Relaxed crystal structures

TiZn4 (Imma), relaxed in r2SCAN:
{"group": "Imma", "cell": {"a": 4.122, "b": 5.55, "c": 12.741}, "sites": [["Ti", "4e", 0, 0.25, 0.3932], ["Zn", "4a", 0, 0, 0], ["Zn", "4e", 0, 0.25, 0.61], ["Zn", "8h", 0, 0.0062, 0.1986]]}

YPt4 (Imma), relaxed in r2SCAN:
{"group": "Imma", "cell": {"a": 4.283, "b": 5.756, "c": 13.907}, "sites": [["Y", "4e", 0, 0.25, 0.3931], ["Pt", "4a", 0, 0, 0], ["Pt", "4e", 0, 0.25, 0.6075], ["Pt", "8h", 0, 0.0169, 0.8055]]}

InGa4 (Imma), relaxed in r2SCAN:
{"group": "Imma", "cell": {"a": 5.002, "b": 5.634, "c": 14.17}, "sites": [["In", "4e", 0, 0.25, 0.4246], ["Ga", "4a", 0, 0, 0], ["Ga", "4e", 0, 0.25, 0.6443], ["Ga", "8h", 0, -0.0113, 0.8079]]}

YPt4 (Imma), relaxed in PBEsol:
{"group": "Imma", "cell": {"a": 4.265, "b": 5.696, "c": 13.783}, "sites": [["Y", "4e", 0, 0.25, 0.3935], ["Pt", "4a", 0, 0, 0], ["Pt", "4e", 0, 0.25, 0.6085], ["Pt", "8h", 0, 0.0155, 0.8051]]}
